Relaxed crystal structures

Rb3LaO3 (C2/m), relaxed in r2SCAN+rVV10:
{"group": "C2/m", "cell": {"a": 7.862, "b": 12.333, "c": 7.204, "beta": 96.85}, "sites": [["Rb", "4g", 0, 0.2001, 0], ["Rb", "4h", 0, 0.2466, 0.5], ["Rb", "4i", 0.3513, 0, 0.1278], ["La", "4i", 0.2011, 0, 0.6398], ["O", "4i", 0.0835, 0, 0.318], ["O", "8j", 0.1679, 0.3552, 0.2333]]}

Rb24La7ReO24 (Pm), relaxed in r2SCANh:
{"group": "Pm", "cell": {"a": 10.051, "b": 12.314, "c": 11.284, "beta": 94.28}, "sites": [["Rb", "2c", 0, 0.2035, 0], ["Rb", "2c", 0.4991, 0.1973, 0.5102], ["Rb", "2c", 0.2599, 0.2978, 0.7634], ["Rb", "2c", 0.7658, 0.2988, 0.2577], ["Rb", "2c", 0.2409, 0.2458, 0.2563], ["Rb", "2c", 0.7472, 0.2477, 0.7575], ["Rb", "2c", 0.4948, 0.2395, 0.0133], ["Rb", "2c", 0.0083, 0.2467, 0.5221], ["Rb", "1a", 0.2604, 0, 0.9232], ["Rb", "1a", 0.7501, 0, 0.4089], ["Rb", "1a", 0.7717, 0, 0.1221], ["Rb", "1a", 0.2754, 0, 0.6292], ["Rb", "1b", 0.4898, 0.5, 0.6457], ["Rb", "1b", 0.9973, 0.5, 0.1405], ["Rb", "1b", 0.0133, 0.5, 0.8641], ["Rb", "1b", 0.5077, 0.5, 0.3701], ["Re", "1a", 0.4363, 0, 0.2387], ["La", "1a", 0.9358, 0, 0.7313], ["La", "1a", 0.5909, 0, 0.7973], ["La", "1a", 0.088, 0, 0.3029], ["La", "1b", 0.6726, 0.5, 0.9804], ["La", "1b", 0.1691, 0.5, 0.4753], ["La", "1b", 0.8278, 0.5, 0.5293], ["La", "1b", 0.3349, 0.5, 0.0371], ["O", "1a", 0.2554, 0, 0.1622], ["O", "1a", 0.7103, 0, 0.6348], ["O", "1a", 0.8094, 0, 0.8943], ["O", "1a", 0.3316, 0, 0.3777], ["O", "1b", 0.4578, 0.5, 0.8746], ["O", "1b", 0.9534, 0.5, 0.3676], ["O", "1b", 0.0409, 0.5, 0.6352], ["O", "1b", 0.549, 0.5, 0.1433], ["O", "2c", 0.2098, 0.3531, 0.0393], ["O", "2c", 0.7022, 0.3528, 0.531], ["O", "2c", 0.801, 0.3551, 0.9818], ["O", "2c", 0.2977, 0.3549, 0.4752], ["O", "2c", 0.4635, 0.1483, 0.7873], ["O", "2c", 0.9646, 0.1439, 0.2691], ["O", "2c", 0.0581, 0.1495, 0.7502], ["O", "2c", 0.5429, 0.1189, 0.2425]]}
